Relaxed structures from a DFT study of the intrinsic stacking fault on (111) in a random zinc-blende Ga0.75Al0.25Sb alloy

They can include metastable forms and reference structures, such as a clean host or a free molecule. Learned potentials proposed many of the starting structures, and made any amorphous part.

The alloy (18 Al, 54 Ga and 72 Sb atoms), relaxed in r2SCAN:
144
Lattice="13.0355 -7.5261 0 0 15.0521 0 2.1726 1.2543 21.3208" pbc="T T T"
Ga 8.683 -2.514 0.43
Al 13.041 -2.511 0.434
Ga 6.508 1.246 0.435
Ga 2.176 1.257 0.428
Al 10.87 1.254 0.428
Ga 4.345 5.016 0.438
Al 8.693 5.028 0.433
Ga 13.041 5.026 0.424
Ga 2.19 8.786 0.438
Ga 6.519 8.786 0.435
Ga 10.86 8.782 0.428
Ga 4.35 12.542 0.426
Sb 8.691 -2.514 3.09
Sb 13.036 -2.506 3.104
Sb 6.507 1.246 3.092
Sb 10.861 1.242 3.095
Sb 2.17 1.265 3.086
Sb 4.347 5.018 3.093
Sb 8.691 5.03 3.1
Sb 13.024 5.023 3.084
Sb 2.184 8.779 3.092
Sb 6.524 8.781 3.092
Sb 10.86 8.785 3.088
Sb 4.351 12.534 3.083
Ga 13.03 -5.015 3.975
Ga 6.517 -1.265 3.975
Ga 10.857 -1.262 3.989
Ga 4.341 2.513 3.975
Al 8.688 2.509 3.991
Al 13.035 2.506 3.987
Ga 2.18 6.272 3.984
Ga 6.515 6.278 3.984
Ga 10.86 6.283 3.987
Ga 4.355 10.029 3.98
Ga 8.691 10.035 3.982
Al 2.172 13.797 3.979
Sb 13.022 -5.023 6.645
Sb 6.513 -1.266 6.649
Sb 4.345 2.521 6.648
Sb 10.848 -1.246 6.66
Sb 8.703 2.517 6.67
Sb 13.039 2.504 6.671
Sb 2.182 6.282 6.655
Sb 6.523 6.277 6.656
Sb 10.866 6.274 6.661
Sb 4.35 10.029 6.655
Sb 8.688 10.034 6.656
Sb 2.176 13.782 6.662
Ga 8.683 -2.512 7.549
Al 13.033 -2.506 7.545
Al 2.167 1.253 7.545
Al 6.521 1.254 7.549
Ga 4.352 5.03 7.546
Ga 10.856 8.783 7.549
Ga 10.866 1.257 7.566
Ga 8.692 5.025 7.552
Ga 13.035 5.011 7.555
Ga 2.182 8.784 7.557
Ga 6.52 8.781 7.553
Ga 4.351 12.528 7.551
Sb 8.69 -2.509 10.222
Sb 13.037 -2.503 10.231
Sb 6.521 1.243 10.231
Sb 2.157 1.264 10.227
Sb 10.863 1.251 10.235
Sb 4.346 5.029 10.219
Sb 8.677 5.014 10.222
Sb 13.033 5.004 10.221
Sb 2.18 8.778 10.228
Sb 6.522 8.78 10.226
Sb 10.86 8.796 10.22
Sb 4.357 12.534 10.221
Ga 13.025 -5.006 11.125
Ga 6.521 -1.265 11.117
Ga 10.86 -1.26 11.113
Al 4.343 2.512 11.118
Ga 8.687 2.506 11.113
Ga 13.041 2.5 11.11
Ga 2.176 6.273 11.117
Ga 6.514 6.275 11.114
Al 10.858 6.275 11.11
Ga 4.352 10.03 11.118
Ga 8.688 10.041 11.114
Al 2.173 13.795 11.111
Sb 13.037 -5.016 13.781
Sb 6.501 -1.262 13.772
Sb 10.86 -1.265 13.766
Sb 4.341 2.506 13.786
Sb 8.682 2.516 13.769
Sb 13.048 2.513 13.767
Sb 2.187 6.263 13.772
Sb 6.523 6.271 13.772
Sb 10.866 6.288 13.78
Sb 4.347 10.032 13.776
Sb 8.686 10.038 13.772
Sb 2.17 13.802 13.782
Ga 10.86 -3.77 14.657
Ga 4.338 -0.003 14.67
Al 8.68 -0.004 14.656
Al 13.039 -0.006 14.656
Ga 2.173 3.76 14.667
Ga 6.508 3.763 14.659
Al 10.867 3.769 14.661
Ga 4.353 7.52 14.651
Ga 8.69 7.533 14.656
Ga 13.037 7.533 14.669
Ga 2.181 11.296 14.659
Ga 6.513 11.288 14.659
Sb 10.857 -3.76 17.314
Sb 4.341 0.001 17.326
Sb 8.683 0 17.328
Sb 13.022 -0.01 17.329
Sb 2.164 3.762 17.325
Sb 6.512 3.753 17.314
Sb 10.873 3.751 17.331
Sb 4.347 7.511 17.308
Sb 8.701 7.53 17.314
Sb 13.035 7.531 17.324
Sb 2.176 11.296 17.314
Sb 6.513 11.301 17.317
Ga 8.688 -2.506 18.207
Ga 13.026 -2.517 18.209
Ga 10.854 1.244 18.217
Ga 2.171 1.256 18.208
Ga 6.511 1.251 18.21
Ga 4.344 5.005 18.199
Al 8.692 5.013 18.209
Ga 13.042 5.022 18.202
Al 2.173 8.776 18.203
Al 6.52 8.782 18.202
Ga 10.867 8.791 18.2
Ga 4.343 12.551 18.207
Sb 8.689 -2.51 20.865
Sb 13.029 -2.511 20.865
Sb 10.855 1.249 20.87
Sb 2.175 1.262 20.866
Sb 6.514 1.252 20.867
Sb 4.357 5.013 20.859
Sb 8.686 5.013 20.878
Sb 13.047 5.027 20.858
Sb 2.193 8.786 20.869
Sb 6.526 8.78 20.874
Sb 10.861 8.795 20.858
Sb 4.35 12.547 20.867

The alloy (18 Al, 54 Ga and 72 Sb atoms), relaxed in r2SCAN:
144
Lattice="13.0355 -7.5261 0 0 15.0521 0 -2.1726 1.2543 21.3205" pbc="T T T"
Ga 10.858 -6.27 0.43
Ga 4.346 -2.51 0.427
Ga 8.679 -2.513 0.432
Ga 6.504 1.246 0.432
Ga 2.173 1.257 0.43
Al 10.866 1.255 0.429
Al 0.002 5.016 0.432
Ga 4.341 5.016 0.44
Al 8.688 5.027 0.433
Ga 2.186 8.786 0.438
Ga 6.514 8.785 0.434
Ga 0.003 12.552 0.422
Sb 10.865 -6.267 3.089
Sb 8.691 -2.509 3.092
Sb 6.507 1.247 3.088
Sb 10.861 1.244 3.096
Sb 2.172 1.267 3.088
Sb 0.004 5.019 3.101
Sb 4.348 5.018 3.096
Sb 8.69 5.028 3.102
Sb 2.185 8.778 3.093
Sb 6.521 8.779 3.09
Sb -0.009 12.548 3.08
Sb 4.353 12.534 3.084
Al 2.172 -1.255 3.978
Ga 6.514 -1.258 3.979
Ga 10.865 -1.262 3.987
Ga 0 2.515 3.98
Ga 4.346 2.512 3.978
Al 8.685 2.506 3.993
Ga 2.179 6.271 3.986
Ga 6.515 6.277 3.987
Ga 10.862 6.279 3.983
Al 0.001 10.033 3.986
Ga 4.355 10.03 3.98
Ga 8.688 10.034 3.972
Sb 8.676 10.031 6.643
Sb 6.503 -1.246 6.654
Sb 10.87 -1.247 6.657
Sb 0.002 2.52 6.65
Sb 4.357 2.516 6.652
Sb 8.692 2.501 6.674
Sb 2.181 6.278 6.658
Sb 6.518 6.274 6.66
Sb 10.869 6.257 6.655
Sb 0.004 10.03 6.67
Sb 4.343 10.034 6.655
Sb 2.169 13.785 6.661
Al 8.685 -2.506 7.546
Al 2.18 1.254 7.55
Ga 0.008 5.03 7.545
Ga 4.348 5.02 7.548
Ga 8.691 5.012 7.546
Ga 6.511 8.783 7.548
Al 10.857 8.781 7.542
Ga 6.516 1.258 7.56
Ga 10.87 1.254 7.564
Ga 2.178 8.781 7.559
Ga 0.002 12.531 7.559
Ga 4.343 12.539 7.553
Sb 10.847 -6.263 10.224
Sb 4.346 -2.51 10.225
Sb 8.691 -2.504 10.232
Sb 2.178 1.246 10.232
Sb 6.515 1.251 10.231
Sb 10.867 1.25 10.232
Sb 0 5.03 10.218
Sb 4.332 5.011 10.219
Sb 8.689 5.004 10.215
Sb 2.178 8.78 10.23
Sb 6.515 8.795 10.219
Sb 0.009 12.536 10.227
Ga 8.68 -5.007 11.125
Ga 6.515 -1.259 11.114
Ga 10.865 -1.255 11.118
Al -0.003 2.512 11.116
Ga 4.342 2.507 11.116
Ga 8.693 2.501 11.108
Ga 2.17 6.273 11.113
Al 6.513 6.274 11.107
Al 10.861 6.27 11.113
Ga 0.005 10.03 11.118
Ga 4.344 10.04 11.116
Ga 2.176 13.789 11.116
Sb 8.692 -5.016 13.781
Sb 6.514 -1.264 13.767
Sb 10.877 -1.264 13.773
Sb -0.005 2.505 13.785
Sb 4.337 2.516 13.771
Sb 8.702 2.514 13.765
Sb 2.178 6.27 13.771
Sb 6.521 6.288 13.777
Sb 10.859 6.276 13.783
Sb 0.002 10.031 13.776
Sb 4.342 10.038 13.773
Sb 2.156 13.79 13.771
Ga 10.865 -3.766 14.668
Al 4.335 -0.004 14.657
Al 8.694 -0.006 14.656
Ga 2.163 3.763 14.659
Al 6.522 3.77 14.661
Ga 10.871 3.769 14.658
Ga 0.009 7.519 14.65
Ga 4.347 7.533 14.656
Ga 8.692 7.533 14.67
Ga 2.169 11.289 14.658
Ga 6.516 11.283 14.657
Ga -0.006 15.049 14.669
Sb 6.516 -3.76 17.314
Sb 10.859 -3.764 17.325
Sb 0 0.001 17.325
Sb 4.342 0 17.328
Sb 8.681 -0.01 17.328
Sb 2.17 3.753 17.314
Sb 6.533 3.751 17.331
Sb 10.87 3.77 17.314
Sb 0.006 7.511 17.307
Sb 4.361 7.53 17.313
Sb 8.693 7.531 17.324
Sb 2.173 11.301 17.317
Ga 10.864 -6.27 18.208
Ga 4.346 -2.506 18.208
Ga 8.683 -2.517 18.209
Ga 6.512 1.244 18.216
Ga 2.168 1.251 18.21
Al 10.867 1.25 18.203
Ga 0.001 5.005 18.199
Al 4.349 5.013 18.209
Ga 8.7 5.022 18.202
Al 2.178 8.781 18.201
Ga 6.524 8.791 18.201
Ga 0.001 12.55 18.206
Sb 10.862 -6.264 20.865
Sb 8.678 -2.51 20.866
Sb 6.506 1.249 20.869
Sb 2.164 1.251 20.867
Sb 10.879 1.261 20.869
Sb 0.007 5.013 20.859
Sb 4.335 5.013 20.878
Sb 8.697 5.027 20.859
Sb 2.175 8.779 20.873
Sb 6.512 8.796 20.86
Sb 0.002 12.546 20.866
Sb 4.339 12.542 20.865

The alloy (18 Al, 54 Ga and 72 Sb atoms), relaxed in r2SCAN:
144
Lattice="13.0355 -7.5261 0 0 15.0521 0 0 -2.5087 21.3209" pbc="T T T"
Ga 10.86 -6.271 0.43
Ga 4.348 -2.513 0.43
Ga 8.681 -2.517 0.429
Ga 6.505 1.243 0.433
Ga 2.174 1.255 0.426
Al 10.867 1.25 0.431
Al 0.003 5.011 0.433
Ga 4.343 5.012 0.44
Al 8.691 5.023 0.431
Ga 2.188 8.782 0.437
Ga 6.518 8.782 0.434
Ga 0.005 12.549 0.423
Sb 10.862 -6.262 3.091
Sb 4.353 -2.517 3.088
Sb 8.691 -2.51 3.089
Sb 6.507 1.25 3.09
Sb 10.86 1.241 3.098
Sb 2.171 1.27 3.083
Sb 0.002 5.019 3.103
Sb 4.348 5.017 3.096
Sb 8.688 5.027 3.098
Sb 13.027 5.021 3.082
Sb 2.185 8.775 3.091
Sb 6.524 8.78 3.091
Ga 8.688 -5.014 3.981
Ga 6.521 -1.257 3.977
Ga 10.861 -1.266 3.99
Al 2.172 -1.247 3.977
Ga 0.002 2.514 3.982
Ga 4.341 2.511 3.98
Al 8.685 2.508 3.993
Ga 2.178 6.268 3.987
Ga 6.515 6.277 3.985
Ga 10.858 6.283 3.975
Al 0.001 10.029 3.985
Ga 4.355 10.027 3.976
Sb 10.851 6.269 6.645
Sb 4.342 10.025 6.649
Sb 8.677 -5.008 6.654
Sb 10.864 -1.261 6.661
Sb 2.172 -1.24 6.658
Sb 6.528 -1.246 6.65
Sb 0.008 2.515 6.653
Sb 4.351 2.513 6.654
Sb 8.69 2.51 6.674
Sb 2.177 6.266 6.659
Sb 6.515 6.273 6.658
Sb 0.005 10.021 6.665
Al 10.859 -6.268 7.547
Al 4.351 -2.508 7.548
Ga 6.512 8.779 7.549
Ga 8.689 -2.504 7.555
Ga 10.863 1.244 7.554
Ga 2.181 1.272 7.553
Ga 6.517 1.256 7.554
Ga 0.006 5.019 7.551
Ga 4.349 5.017 7.554
Ga 8.684 5.023 7.552
Al 13.03 5.017 7.551
Ga 2.18 8.766 7.553
Sb 10.864 -6.266 10.233
Sb 4.351 -2.52 10.23
Sb 8.688 -2.511 10.228
Sb 6.502 1.247 10.223
Sb 10.862 1.237 10.221
Sb 2.172 1.269 10.223
Sb 0.005 5.015 10.224
Sb 4.35 5.016 10.227
Sb 8.689 5.033 10.222
Sb 13.018 5.026 10.23
Sb 2.186 8.77 10.222
Sb 6.518 8.78 10.222
Ga 8.687 -5.021 11.111
Al 2.17 -1.251 11.116
Ga 6.515 -1.258 11.116
Ga 10.867 -1.266 11.11
Ga 0.001 2.512 11.117
Ga 4.342 2.512 11.116
Al 8.686 2.51 11.107
Ga 2.178 6.265 11.116
Ga 6.516 6.277 11.114
Ga 10.853 6.284 11.128
Al 0.001 10.03 11.111
Ga 4.349 10.025 11.116
Sb 8.686 -5.027 13.765
Sb 2.169 -1.258 13.785
Sb 10.875 -1.251 13.767
Sb 6.51 -1.248 13.771
Sb 0.014 2.501 13.773
Sb 4.351 2.509 13.774
Sb 8.693 2.524 13.777
Sb 13.033 2.512 13.781
Sb 2.174 6.268 13.775
Sb 6.514 6.275 13.772
Sb 10.864 6.274 13.782
Sb 4.328 10.027 13.771
Al 6.507 -3.767 14.657
Al 10.866 -3.769 14.658
Ga 0.002 -0.002 14.666
Ga 4.335 0.001 14.659
Al 8.695 0.007 14.661
Ga 2.181 3.758 14.652
Ga 6.52 3.771 14.657
Ga 10.865 3.771 14.668
Ga 0.008 7.533 14.658
Ga 4.341 7.526 14.658
Ga 8.687 7.522 14.657
Ga 2.166 11.287 14.669
Sb 13.03 -7.524 17.323
Sb 6.512 -3.76 17.329
Sb 10.851 -3.769 17.33
Sb 4.341 -0.007 17.314
Sb 8.703 -0.008 17.331
Sb 2.176 3.752 17.309
Sb 6.532 3.771 17.314
Sb 10.864 3.771 17.323
Sb 0.005 7.536 17.314
Sb 4.343 7.541 17.317
Sb 8.686 7.533 17.314
Sb 2.171 11.293 17.325
Ga 10.854 -6.278 18.208
Ga 4.339 -2.51 18.21
Ga 8.682 -2.516 18.217
Ga 2.173 1.245 18.198
Al 6.52 1.252 18.208
Ga 10.872 1.261 18.202
Al 0.001 5.016 18.204
Al 4.349 5.021 18.202
Ga 8.697 5.03 18.201
Ga 2.172 8.79 18.206
Ga 6.517 8.785 18.208
Ga 0 12.547 18.207
Sb 10.853 -6.277 20.864
Sb 4.339 -2.516 20.867
Sb 8.68 -2.517 20.87
Sb 2.182 1.247 20.858
Sb 6.51 1.246 20.877
Sb 10.873 1.259 20.859
Sb 0.018 5.019 20.87
Sb 4.352 5.012 20.874
Sb 8.688 5.029 20.859
Sb 2.177 8.779 20.867
Sb 6.513 8.775 20.866
Sb 0 12.547 20.865

The alloy (18 Al, 54 Ga and 72 Sb atoms), relaxed in r2SCAN:
144
Lattice="13.0355 -7.5261 0 0 15.0521 0 -2.1726 1.2543 21.3211" pbc="T T T"
Ga 10.861 -6.271 0.436
Ga 4.351 -2.512 0.43
Ga 8.683 -2.516 0.434
Ga 6.507 1.244 0.438
Ga 2.177 1.255 0.432
Al 10.869 1.253 0.431
Al 0.005 5.013 0.436
Ga 4.344 5.014 0.442
Al 8.691 5.025 0.434
Ga 2.189 8.784 0.443
Ga 6.517 8.783 0.439
Ga 0.005 12.55 0.426
Sb 10.861 -6.265 3.097
Sb 8.69 -2.511 3.093
Sb 6.503 1.247 3.096
Sb 10.858 1.245 3.099
Sb 2.17 1.268 3.09
Sb -0.001 5.021 3.107
Sb 4.343 5.02 3.098
Sb 8.685 5.03 3.103
Sb 2.183 8.779 3.098
Sb 6.519 8.781 3.095
Sb 4.353 12.536 3.088
Sb -0.014 12.55 3.084
Al 2.171 -1.255 3.973
Ga 6.521 -1.262 3.978
Ga 10.859 -1.259 3.986
Ga 0 2.515 3.98
Ga 4.34 2.516 3.977
Al 8.682 2.509 3.989
Ga 2.175 6.272 3.986
Ga 6.512 6.278 3.986
Ga 10.855 6.281 3.982
Al -0.001 10.034 3.984
Ga 4.353 10.032 3.98
Ga 8.686 10.035 3.977
Sb 6.53 -1.262 6.638
Sb 10.863 -1.242 6.642
Sb 0.011 2.513 6.636
Sb 4.348 2.517 6.636
Sb 2.172 6.28 6.642
Sb 6.51 6.272 6.643
Sb 10.855 6.266 6.639
Sb 4.346 10.035 6.64
Sb 8.683 10.029 6.633
Sb 2.178 13.781 6.641
Sb 8.686 2.507 6.656
Sb 0.001 10.036 6.655
Al 10.861 -3.76 7.531
Al 4.35 -0.003 7.536
Ga 8.692 0 7.537
Ga 2.182 3.774 7.525
Ga 6.516 3.765 7.534
Ga 10.859 3.759 7.538
Ga 0 7.53 7.537
Ga 4.341 7.531 7.53
Ga 8.682 7.524 7.519
Ga 2.175 11.279 7.542
Ga 6.517 11.283 7.529
Al 0.005 15.046 7.532
Sb 10.855 -3.759 10.213
Sb 0.014 -0.004 10.21
Sb 4.348 -0.001 10.219
Sb 8.69 -0.007 10.209
Sb 2.183 3.772 10.2
Sb 6.52 3.756 10.204
Sb 10.864 3.754 10.207
Sb -0.002 7.521 10.21
Sb 4.333 7.537 10.202
Sb 8.692 7.54 10.193
Sb 2.172 11.288 10.212
Sb 6.512 11.288 10.204
Ga 8.682 -5.009 11.105
Ga 6.519 -1.26 11.1
Ga 10.862 -1.254 11.106
Al 0.005 2.513 11.106
Ga 4.347 2.511 11.1
Ga 8.694 2.499 11.092
Ga 2.174 6.276 11.1
Al 6.516 6.281 11.096
Al 10.865 6.274 11.101
Ga 0.002 10.028 11.103
Ga 4.342 10.039 11.103
Ga 2.179 13.791 11.11
Sb 8.691 -5.016 13.778
Sb 6.517 -1.268 13.767
Sb 10.876 -1.265 13.775
Sb -0.002 2.504 13.788
Sb 4.336 2.518 13.769
Sb 8.702 2.513 13.764
Sb 2.178 6.271 13.773
Sb 6.52 6.292 13.779
Sb 10.857 6.278 13.785
Sb -0.001 10.03 13.776
Sb 4.339 10.037 13.775
Sb 2.154 13.79 13.777
Ga 10.864 -3.768 14.67
Al 4.336 -0.004 14.657
Al 8.694 -0.006 14.661
Ga 2.163 3.764 14.666
Al 6.522 3.771 14.661
Ga 10.869 3.77 14.663
Ga 0.007 7.519 14.657
Ga 4.345 7.534 14.664
Ga 8.69 7.536 14.676
Ga 2.165 11.287 14.665
Ga 6.515 11.281 14.662
Ga -0.008 15.049 14.678
Sb 6.514 -3.76 17.318
Sb 10.857 -3.764 17.327
Sb -0.002 0.002 17.333
Sb 4.341 0.001 17.33
Sb 8.679 -0.008 17.333
Sb 2.169 3.754 17.32
Sb 6.53 3.752 17.331
Sb 10.867 3.771 17.318
Sb 0.003 7.512 17.313
Sb 4.359 7.531 17.32
Sb 8.691 7.533 17.329
Sb 2.17 11.302 17.322
Ga 10.863 -6.269 18.213
Ga 4.345 -2.505 18.211
Ga 8.683 -2.516 18.212
Ga 6.51 1.245 18.22
Ga 2.169 1.25 18.214
Al 10.865 1.251 18.207
Ga 0 5.005 18.203
Al 4.349 5.013 18.213
Ga 8.698 5.023 18.204
Al 2.176 8.782 18.206
Ga 6.524 8.792 18.207
Ga -0.001 12.55 18.212
Sb 10.865 -6.266 20.87
Sb 8.683 -2.514 20.869
Sb 2.169 1.248 20.871
Sb 6.51 1.247 20.873
Sb 10.883 1.258 20.874
Sb 0.011 5.01 20.863
Sb 4.339 5.009 20.882
Sb 8.701 5.024 20.861
Sb 2.179 8.777 20.878
Sb 6.516 8.794 20.865
Sb 0.006 12.544 20.872
Sb 4.344 12.539 20.868

The alloy (18 Al, 54 Ga and 72 Sb atoms), relaxed in r2SCAN:
144
Lattice="13.0355 -7.5261 0 0 15.0521 0 0 -2.5087 21.3206" pbc="T T T"
Ga 10.86 -6.268 0.436
Ga 4.349 -2.51 0.432
Ga 8.682 -2.514 0.434
Ga 6.505 1.246 0.439
Ga 2.175 1.257 0.432
Al 10.866 1.255 0.432
Al 0.004 5.016 0.436
Ga 4.342 5.017 0.442
Al 8.689 5.027 0.435
Ga 2.188 8.786 0.444
Ga 6.517 8.786 0.438
Ga 0.004 12.552 0.427
Sb 10.864 -6.267 3.096
Sb 4.354 -2.521 3.089
Sb 8.693 -2.516 3.093
Sb 6.504 1.243 3.096
Sb 10.859 1.241 3.099
Sb 2.172 1.264 3.09
Sb 0.002 5.017 3.107
Sb 4.346 5.017 3.097
Sb 8.688 5.025 3.103
Sb 13.023 5.02 3.085
Sb 2.185 8.774 3.099
Sb 6.523 8.777 3.094
Ga 8.688 -5.021 3.981
Al 2.172 -1.257 3.975
Ga 6.522 -1.265 3.977
Ga 10.861 -1.263 3.986
Ga 0.002 2.512 3.979
Ga 4.341 2.513 3.977
Al 8.683 2.505 3.991
Ga 2.178 6.268 3.987
Ga 6.514 6.275 3.984
Ga 10.856 6.28 3.98
Al 0 10.03 3.984
Ga 4.356 10.027 3.979
Sb 8.685 -5.025 6.638
Sb 2.174 -1.267 6.643
Sb 6.529 -1.262 6.636
Sb 10.863 -1.243 6.641
Sb 0.012 2.513 6.635
Sb 4.345 2.518 6.635
Sb 2.175 6.279 6.644
Sb 6.513 6.273 6.641
Sb 10.853 6.27 6.637
Sb 4.349 10.032 6.638
Sb 8.683 2.508 6.659
Sb -0.001 10.037 6.653
Al 13.033 -7.528 7.536
Ga 6.518 -3.769 7.529
Al 10.865 -3.761 7.533
Al 4.352 0 7.534
Ga 8.692 -0.003 7.535
Ga 2.179 3.772 7.53
Ga 6.511 3.771 7.534
Ga 10.857 3.766 7.533
Ga 0.001 7.527 7.533
Ga 4.346 7.528 7.533
Ga 8.682 7.521 7.528
Ga 2.178 11.277 7.532
Sb 13.027 -7.519 10.217
Sb 6.519 -3.765 10.205
Sb 10.863 -3.769 10.217
Sb 4.358 0.011 10.216
Sb 8.695 -0.012 10.206
Sb 2.172 3.76 10.207
Sb 6.504 3.775 10.205
Sb 10.864 3.78 10.202
Sb 0.001 7.512 10.204
Sb 4.343 7.526 10.207
Sb 8.684 7.526 10.204
Sb 2.188 11.286 10.2
Ga 8.688 -5.022 11.097
Al 2.178 -1.251 11.106
Ga 6.523 -1.258 11.1
Ga 10.868 -1.264 11.101
Ga 0.002 2.512 11.11
Ga 4.345 2.518 11.108
Al 8.688 2.515 11.094
Ga 2.175 6.266 11.101
Ga 6.512 6.279 11.101
Ga 10.855 6.283 11.108
Al 0.005 10.035 11.095
Ga 4.351 10.03 11.098
Sb 8.687 -5.031 13.765
Sb 2.169 -1.263 13.788
Sb 6.51 -1.249 13.77
Sb 10.876 -1.249 13.77
Sb 0.015 2.498 13.777
Sb 4.351 2.51 13.778
Sb 8.692 2.527 13.779
Sb 13.032 2.514 13.781
Sb 2.173 6.268 13.775
Sb 6.512 6.274 13.774
Sb 10.864 6.274 13.78
Sb 4.326 10.027 13.769
Al 6.507 -3.77 14.658
Al 10.865 -3.771 14.66
Ga 0.002 -0.005 14.672
Ga 4.336 -0.001 14.664
Al 8.694 0.007 14.663
Ga 2.18 3.758 14.66
Ga 6.519 3.772 14.665
Ga 10.864 3.771 14.674
Ga 0.008 7.534 14.664
Ga 4.339 7.526 14.662
Ga 8.687 7.518 14.662
Ga 2.166 11.284 14.678
Sb 13.029 -7.527 17.328
Sb 6.512 -3.762 17.33
Sb 10.85 -3.772 17.332
Sb 4.342 -0.009 17.318
Sb 8.703 -0.011 17.333
Sb 2.176 3.75 17.314
Sb 6.532 3.768 17.321
Sb 10.865 3.769 17.328
Sb 0.005 7.535 17.319
Sb 4.342 7.54 17.32
Sb 8.686 7.53 17.318
Sb 2.171 11.29 17.333
Ga 10.854 -6.278 18.212
Ga 4.34 -2.512 18.214
Ga 8.682 -2.518 18.22
Ga 2.173 1.243 18.203
Al 6.52 1.25 18.213
Ga 10.87 1.26 18.205
Al 0 5.015 18.207
Al 4.349 5.021 18.206
Ga 8.697 5.03 18.206
Ga 2.172 8.788 18.213
Ga 6.517 8.784 18.211
Ga 0 12.546 18.213
Sb 10.854 -6.273 20.868
Sb 4.339 -2.511 20.871
Sb 8.68 -2.513 20.873
Sb 2.182 1.251 20.862
Sb 6.509 1.25 20.882
Sb 10.871 1.265 20.861
Sb 0.017 5.025 20.873
Sb 4.35 5.018 20.877
Sb 8.688 5.034 20.864
Sb 2.176 8.784 20.873
Sb 6.514 8.78 20.868
Sb 0 12.552 20.87

The alloy (18 Al, 54 Ga and 72 Sb atoms), relaxed in r2SCAN:
144
Lattice="13.0355 -7.5261 0 0 15.0521 0 2.1726 1.2543 21.3213" pbc="T T T"
Ga 8.681 -2.516 0.433
Al 13.038 -2.512 0.437
Ga 6.504 1.244 0.438
Ga 2.174 1.255 0.432
Al 10.865 1.253 0.431
Ga 4.341 5.014 0.442
Al 8.688 5.025 0.434
Ga 13.037 5.024 0.426
Ga 2.186 8.785 0.443
Ga 6.515 8.784 0.438
Ga 10.858 8.781 0.436
Ga 4.347 12.54 0.431
Sb 8.696 -2.512 3.093
Sb 13.04 -2.504 3.107
Sb 6.507 1.248 3.095
Sb 10.862 1.245 3.099
Sb 2.175 1.268 3.09
Sb 4.348 5.02 3.098
Sb 8.69 5.03 3.102
Sb 13.025 5.025 3.084
Sb 2.187 8.779 3.099
Sb 6.524 8.781 3.095
Sb 10.865 8.787 3.097
Sb 4.357 12.535 3.088
Ga 13.039 -5.011 3.977
Ga 6.525 -1.262 3.975
Ga 10.863 -1.259 3.988
Ga 4.343 2.516 3.978
Al 8.685 2.508 3.989
Al 13.037 2.509 3.983
Ga 2.179 6.272 3.987
Ga 6.515 6.278 3.983
Ga 10.858 6.282 3.984
Ga 4.357 10.031 3.981
Ga 8.69 10.034 3.979
Al 2.174 13.797 3.974
Sb 13.045 -5.013 6.632
Sb 6.531 -1.264 6.634
Sb 10.862 -1.244 6.644
Sb 4.347 2.519 6.637
Sb 2.172 6.281 6.644
Sb 6.51 6.274 6.64
Sb 10.853 6.267 6.642
Sb 4.347 10.032 6.641
Sb 8.683 10.028 6.636
Sb 2.175 13.781 6.642
Sb 8.685 2.507 6.656
Sb 13.035 2.51 6.653
Al 10.863 -3.763 7.533
Al 4.353 -0.004 7.529
Ga 8.69 -0.001 7.537
Ga 13.035 0.004 7.535
Ga 2.175 3.774 7.524
Ga 6.518 3.771 7.532
Ga 10.858 3.759 7.539
Ga 4.344 7.527 7.535
Ga 8.678 7.523 7.525
Al 13.037 7.525 7.533
Ga 2.175 11.275 7.538
Ga 6.517 11.283 7.529
Sb 10.857 -3.765 10.217
Sb 4.362 -0.005 10.208
Sb 8.69 -0.004 10.208
Sb 13.033 -0.007 10.207
Sb 2.165 3.769 10.199
Sb 6.526 3.775 10.203
Sb 10.868 3.757 10.207
Sb 4.344 7.524 10.209
Sb 8.68 7.536 10.2
Sb 13.039 7.543 10.212
Sb 2.176 11.278 10.208
Sb 6.516 11.287 10.205
Ga 13.034 -5.002 11.112
Ga 6.525 -1.263 11.105
Ga 10.861 -1.258 11.1
Al 4.349 2.513 11.101
Ga 8.692 2.508 11.092
Ga 13.041 2.498 11.094
Ga 2.172 6.271 11.098
Ga 6.519 6.279 11.102
Al 10.861 6.281 11.102
Ga 4.348 10.029 11.104
Ga 8.682 10.037 11.106
Al 2.179 13.798 11.105
Sb 13.041 -5.013 13.783
Sb 6.5 -1.263 13.773
Sb 10.861 -1.266 13.767
Sb 4.342 2.505 13.785
Sb 8.681 2.516 13.764
Sb 13.048 2.512 13.765
Sb 2.186 6.261 13.77
Sb 6.524 6.273 13.774
Sb 10.864 6.292 13.784
Sb 4.345 10.03 13.777
Sb 8.683 10.036 13.777
Sb 2.171 13.802 13.788
Ga 10.86 -3.77 14.661
Ga 4.34 -0.002 14.677
Al 8.68 -0.003 14.657
Al 13.04 -0.007 14.66
Ga 2.177 3.761 14.674
Ga 6.509 3.764 14.663
Al 10.866 3.769 14.66
Ga 4.351 7.519 14.656
Ga 8.69 7.534 14.668
Ga 13.038 7.536 14.676
Ga 2.179 11.295 14.665
Ga 6.511 11.288 14.666
Sb 10.859 -3.759 17.318
Sb 4.343 0.002 17.332
Sb 8.685 0.001 17.329
Sb 13.024 -0.009 17.332
Sb 2.167 3.763 17.329
Sb 6.514 3.754 17.318
Sb 10.875 3.751 17.331
Sb 4.348 7.512 17.312
Sb 8.703 7.532 17.323
Sb 13.037 7.533 17.33
Sb 2.177 11.296 17.32
Sb 6.514 11.303 17.323
Ga 8.689 -2.505 18.211
Ga 13.027 -2.516 18.212
Ga 10.855 1.244 18.22
Ga 2.172 1.257 18.213
Ga 6.513 1.251 18.214
Ga 4.346 5.005 18.204
Al 8.693 5.012 18.212
Ga 13.042 5.022 18.204
Al 2.173 8.776 18.208
Al 6.519 8.782 18.207
Ga 10.868 8.792 18.207
Ga 4.343 12.551 18.212
Sb 8.685 -2.513 20.868
Sb 13.025 -2.514 20.869
Sb 6.51 1.248 20.871
Sb 10.851 1.246 20.873
Sb 2.171 1.26 20.87
Sb 4.352 5.01 20.863
Sb 8.68 5.009 20.881
Sb 13.042 5.024 20.861
Sb 2.189 8.784 20.875
Sb 6.52 8.777 20.879
Sb 10.857 8.794 20.865
Sb 4.346 12.544 20.872
